Relaxed crystal structures

GeNbSbO5 (Cmcm), relaxed in r2SCAN+rVV10:
{"group": "Cmcm", "cell": {"a": 2.969, "b": 21.437, "c": 6.484}, "sites": [["Ge", "4c", 0, 0.0718, 0.25], ["Nb", "4c", 0, 0.4144, 0.25], ["Sb", "4c", 0, 0.7293, 0.25], ["O", "4c", 0, 0.3318, 0.25], ["O", "4c", 0, 0.5185, 0.25], ["O", "4c", 0, 0.6323, 0.25], ["O", "8f", 0, 0.0745, 0.5422]]}

GeNbSbO5 (P21/c), relaxed in r2SCAN+rVV10:
{"group": "P2_1/n", "cell": {"a": 16.979, "b": 4.992, "c": 5.395, "beta": 88.05}, "sites": [["Nb", "4e", 0.2567, 0.7382, 0.0079], ["Ge", "4e", 0.0833, 0.7867, 0.3842], ["Sb", "4e", 0.0826, 0.1787, 0.9084], ["O", "4e", 0.1406, 0.8729, 0.0607], ["O", "4e", 0.1359, 0.0658, 0.559], ["O", "4e", 0.2185, 0.5073, 0.7144], ["O", "4e", 0.2158, 0.409, 0.1995], ["O", "4e", 0.0081, 1.0321, 0.2361]]}

GeNbSbO5 (P21), relaxed in r2SCAN+rVV10:
{"group": "P2_1", "cell": {"a": 17.589, "b": 4.651, "c": 5.402, "beta": 94.05}, "sites": [["Ge", "2a", 0.0662, 0, 0.6123], ["Ge", "2a", 0.0657, 0.475, 0.1138], ["Nb", "2a", 0.2142, -0.0245, 0.3196], ["Nb", "2a", 0.2127, 0.4983, 0.8236], ["Sb", "2a", 0.3661, 0.9591, 0.7653], ["Sb", "2a", 0.5123, 0.6915, 0.6713], ["O", "2a", 0.029, 0.8037, 0.8948], ["O", "2a", 0.0288, 0.6709, 0.3958], ["O", "2a", 0.1067, 0.1716, 0.3344], ["O", "2a", 0.1058, 0.3038, 0.8356], ["O", "2a", 0.1609, 0.8171, 0.6423], ["O", "2a", 0.1606, 0.6598, 0.1432], ["O", "2a", 0.2431, 0.1805, 0.0551], ["O", "2a", 0.2405, 0.3022, 0.5547], ["O", "2a", 0.3083, 0.8302, 0.4551], ["O", "2a", 0.3064, 0.6739, 0.9394]]}

Ge2Nb2O9 (C2/c), no spin, relaxed in r2SCAN+rVV10:
{"group": "C2/c", "cell": {"a": 21.909, "b": 4.669, "c": 5.388, "beta": 97.02}, "sites": [["Ge", "8f", 0.3032, 0.2634, 0.3744], ["Nb", "8f", 0.4219, 0.2372, 0.1072], ["O", "8f", 0.2737, 0.0693, 0.6521], ["O", "8f", 0.3351, 0.4292, 0.0994], ["O", "8f", 0.3799, 0.0814, 0.4229], ["O", "8f", 0.4417, 0.4325, 0.842], ["O", "4e", 0.5, 0.0848, 0.25]]}

GeNbSb2O5 (P21), no spin, relaxed in r2SCAN+rVV10:
{"group": "P2_1", "cell": {"a": 22.321, "b": 4.605, "c": 5.439, "beta": 90.19}, "sites": [["Ge", "2a", 0.0522, 0, 0.5993], ["Ge", "2a", 0.0517, 0.4744, 0.0988], ["Nb", "2a", 0.1682, 0.9767, 0.2743], ["Nb", "2a", 0.1683, 0.4999, 0.7805], ["Sb", "2a", 0.2896, 0.9582, 0.6705], ["Sb", "2a", 0.402, 0.7057, 0.4926], ["Sb", "2a", 0.3651, 0.2138, 0.1862], ["Sb", "2a", 0.472, 0.2089, 0.8764], ["O", "2a", 0.0224, 0.7987, 0.887], ["O", "2a", 0.0223, 0.6739, 0.3869], ["O", "2a", 0.0844, 0.1756, 0.3152], ["O", "2a", 0.084, 0.2981, 0.8165], ["O", "2a", 0.1261, 0.8115, 0.6063], ["O", "2a", 0.1262, 0.6627, 0.1059], ["O", "2a", 0.1929, 0.1876, 1.0101], ["O", "2a", 0.1904, 0.2931, 0.512], ["O", "2a", 0.2412, 0.817, 0.3843], ["O", "2a", 0.2423, 0.6802, 0.8664]]}

GeNbSbO5 (P1), relaxed in r2SCAN+rVV10:
{"group": "P1", "cell": {"a": 41.804, "b": 4.635, "c": 5.416, "alpha": 89.92, "beta": 92.95, "gamma": 89.96}, "sites": [["Ge", "1a", 0, 0, 0], ["Ge", "1a", 0, 0.4995, 0.5], ["Ge", "1a", 0.0561, -0.0033, 0.7262], ["Ge", "1a", 0.0561, 0.5017, 0.2265], ["Ge", "1a", 0.9439, 0.0031, 0.2736], ["Ge", "1a", 0.9439, 0.4975, 0.7736], ["Ge", "1a", 0.112, 0.0099, 0.45], ["Ge", "1a", 0.1118, 0.4893, 0.9489], ["Ge", "1a", 0.8881, 0.9908, 0.5509], ["Ge", "1a", 0.8881, 0.5108, 0.0509], ["Nb", "1a", 0.1739, 0.9887, 0.1468], ["Nb", "1a", 0.1739, 0.51, 0.6521], ["Nb", "1a", 0.8263, 0.0123, 0.8509], ["Nb", "1a", 0.8262, 0.491, 0.3511], ["Nb", "1a", 0.5311, 0.4646, 0.6326], ["Nb", "1a", 0.5283, 0.0013, 0.1177], ["Nb", "1a", 0.6752, 0.5216, 0.4472], ["Nb", "1a", 0.6756, 0.9854, 0.9475], ["Nb", "1a", 0.7443, 0.4837, 0.1363], ["Nb", "1a", 0.7443, 0.0204, 0.6355], ["Sb", "1a", 0.2387, 0.9673, 0.5739], ["Sb", "1a", 0.2988, 0.7182, 0.4174], ["Sb", "1a", 0.2789, 0.2274, 0.1049], ["Sb", "1a", 0.3361, 0.2216, 0.815], ["Sb", "1a", 0.3659, 0.7205, 0.0724], ["Sb", "1a", 0.4228, 0.7247, 0.7806], ["Sb", "1a", 0.403, 0.2184, 0.469], ["Sb", "1a", 0.4635, 0.4649, 0.3092], ["Sb", "1a", 0.6026, 0.527, -0.0256], ["Sb", "1a", 0.6005, 0.9768, 0.4684], ["O", "1a", 0.0165, 0.1813, 0.7195], ["O", "1a", 0.0166, 0.3179, 0.2198], ["O", "1a", 0.9833, 0.8183, 0.2799], ["O", "1a", 0.9833, 0.6814, 0.7798], ["O", "1a", 0.0394, 0.8154, 1.0066], ["O", "1a", 0.0394, 0.6832, 0.5067], ["O", "1a", 0.9605, 0.1837, -0.0075], ["O", "1a", 0.9605, 0.3166, 0.4925], ["O", "1a", 0.0723, 0.1836, 0.4456], ["O", "1a", 0.0722, 0.3142, 0.9458], ["O", "1a", 0.9277, 0.8167, 0.5546], ["O", "1a", 0.9277, 0.6842, 0.0546], ["O", "1a", 0.0957, 0.8147, 0.7314], ["O", "1a", 0.0957, 0.683, 0.231], ["O", "1a", 0.9041, 0.1832, 0.2674], ["O", "1a", 0.9041, 0.3182, 0.7675], ["O", "1a", 0.129, 0.1848, 0.1703], ["O", "1a", 0.1288, 0.3131, 0.6716], ["O", "1a", 0.8713, 0.8196, 0.8322], ["O", "1a", 0.8712, 0.6823, 0.3322], ["O", "1a", 0.1515, 0.8247, 0.4721], ["O", "1a", 0.1515, 0.6735, 0.9715], ["O", "1a", 0.8483, 0.1722, 0.5248], ["O", "1a", 0.8482, 0.3301, 0.0249], ["O", "1a", 0.1869, 0.1953, 0.8838], ["O", "1a", 0.1855, 0.3088, 0.3846], ["O", "1a", 0.8154, 0.8192, 0.1211], ["O", "1a", 0.8154, 0.6838, 0.6212], ["O", "1a", 0.2128, 0.8321, 0.2752], ["O", "1a", 0.2134, 0.6877, 0.7578], ["O", "1a", 0.4886, 0.3377, 0.6169], ["O", "1a", 0.4875, 0.167, 0.1356], ["O", "1a", 0.521, 0.8147, 0.82], ["O", "1a", 0.5201, 0.676, 0.3244], ["O", "1a", 0.551, 0.1701, 0.4354], ["O", "1a", 0.5506, 0.3179, 0.9422], ["O", "1a", 0.5799, 0.6575, 0.649], ["O", "1a", 0.5791, 0.8334, 0.1473], ["O", "1a", 0.6347, 0.6771, 0.3578], ["O", "1a", 0.6352, 0.824, 0.8627], ["O", "1a", 0.6649, 0.3106, 0.7215], ["O", "1a", 0.6652, 0.1944, 0.2218], ["O", "1a", 0.6971, 0.6756, 0.1312], ["O", "1a", 0.6971, 0.829, 0.6305], ["O", "1a", 0.7226, 0.3293, 0.4574], ["O", "1a", 0.7226, 0.175, 0.957], ["O", "1a", 0.753, 0.6868, 0.8607], ["O", "1a", 0.753, 0.8172, 0.3605], ["O", "1a", 0.7858, 0.3344, 0.2302], ["O", "1a", 0.7858, 0.169, 0.7298]]}

GeNbSbO5 (P21/c), relaxed in r2SCAN+rVV10:
{"group": "P2_1/c", "cell": {"a": 16.932, "b": 4.794, "c": 5.539, "beta": 92.89}, "sites": [["Ge", "4e", 0.0755, 0.0303, 0.2387], ["Nb", "4e", 0.2272, 0.5109, 0.1026], ["Sb", "4e", 0.408, 0.5359, 0.6561], ["O", "4e", 0.116, 0.1836, 0.5428], ["O", "4e", 0.174, 0.6857, 0.7688], ["O", "4e", 0.256, 0.2074, 0.8634], ["O", "4e", 0.3239, 0.681, 0.0377], ["O", "4e", 0.4612, 0.6694, 0.3595]]}
